Relaxed structures: Au(111) on Ti-ended Ti2SC(0001) (211 MAX structure)

The metal film is strained to fit the substrate, and the learned potential PET-MAD placed it. DFT then relaxed the substrate's upper half and the film's two nearest planes, with the rest of the film rigid.

The substrate's slab alone (14 C, 14 S and 28 Ti atoms), relaxed in r2SCAN+rVV10:
56
Lattice="1.5977 -8.302 0 7.9886 -2.7673 0 0 0 30.3578" pbc="T T F"
S 7.988 -10.147 5.5
S 3.195 -7.38 5.5
S 6.391 -7.38 5.5
S 1.597 -4.612 5.5
S 4.793 -4.612 5.5
S 7.988 -4.612 5.5
S 3.195 -1.845 5.5
Ti 6.39 -9.224 7.005
Ti 1.597 -6.457 7.005
Ti 4.792 -6.457 7.005
Ti 7.988 -6.457 7.005
Ti 3.194 -3.69 7.005
Ti 6.39 -3.69 7.005
Ti 1.597 -0.922 7.005
C 4.793 -8.302 8.258
C 7.988 -8.302 8.258
C 3.195 -5.535 8.258
C 6.391 -5.535 8.258
C 1.597 -2.767 8.258
C 4.793 -2.767 8.258
C 0 0 8.258
Ti 7.989 -10.147 9.351
Ti 3.195 -7.38 9.351
Ti 6.391 -7.38 9.351
Ti 1.598 -4.612 9.351
Ti 4.793 -4.612 9.351
Ti 7.989 -4.612 9.351
Ti 3.195 -1.845 9.351
S 6.391 -9.224 11.041
S 1.598 -6.457 11.041
S 4.793 -6.457 11.041
S 7.989 -6.457 11.041
S 3.195 -3.69 11.041
S 6.391 -3.69 11.041
S 1.598 -0.922 11.041
Ti 7.989 -10.147 12.718
Ti 3.196 -7.38 12.718
Ti 6.391 -7.38 12.718
Ti 1.598 -4.612 12.718
Ti 4.793 -4.612 12.718
Ti 7.989 -4.612 12.718
Ti 3.196 -1.845 12.718
C 4.793 -8.302 13.901
C 7.989 -8.302 13.901
C 3.195 -5.535 13.901
C 6.391 -5.535 13.901
C 1.598 -2.768 13.901
C 4.793 -2.768 13.901
C 0 0 13.901
Ti 6.39 -9.225 14.904
Ti 1.597 -6.458 14.904
Ti 4.793 -6.457 14.904
Ti 7.988 -6.457 14.904
Ti 3.195 -3.69 14.904
Ti 6.39 -3.69 14.904
Ti 1.597 -0.923 14.904

The strained film alone (36 Au atoms), relaxed in r2SCAN+rVV10:
36
Lattice="1.5977 -8.302 0 7.9886 -2.7673 0 0 0 30.3578" pbc="T T F"
Au 7.917 -8.922 16.918
Au 5.254 -7.999 16.918
Au 2.591 -7.077 16.918
Au 7.384 -6.155 16.918
Au 4.721 -5.232 16.918
Au 2.059 -4.31 16.918
Au 6.852 -3.387 16.918
Au 4.189 -2.465 16.918
Au 1.526 -1.542 16.918
Au 8.985 -10.16 19.433
Au 6.322 -9.237 19.433
Au 3.659 -8.315 19.433
Au 8.452 -7.392 19.433
Au 5.789 -6.47 19.433
Au 3.126 -5.547 19.433
Au 7.92 -4.625 19.433
Au 5.257 -3.703 19.433
Au 2.594 -2.78 19.433
Au 6.87 -7.714 21.871
Au 4.207 -6.792 21.871
Au 1.544 -5.869 21.871
Au 6.337 -4.947 21.871
Au 3.674 -4.024 21.871
Au 1.011 -3.102 21.871
Au 5.805 -2.18 21.871
Au 3.142 -1.257 21.871
Au 0.479 -0.335 21.871
Au 7.935 -8.944 24.238
Au 5.272 -8.022 24.238
Au 2.609 -7.099 24.238
Au 7.402 -6.177 24.238
Au 4.739 -5.254 24.238
Au 2.077 -4.332 24.238
Au 6.87 -3.41 24.238
Au 4.207 -2.487 24.238
Au 1.544 -1.565 24.238
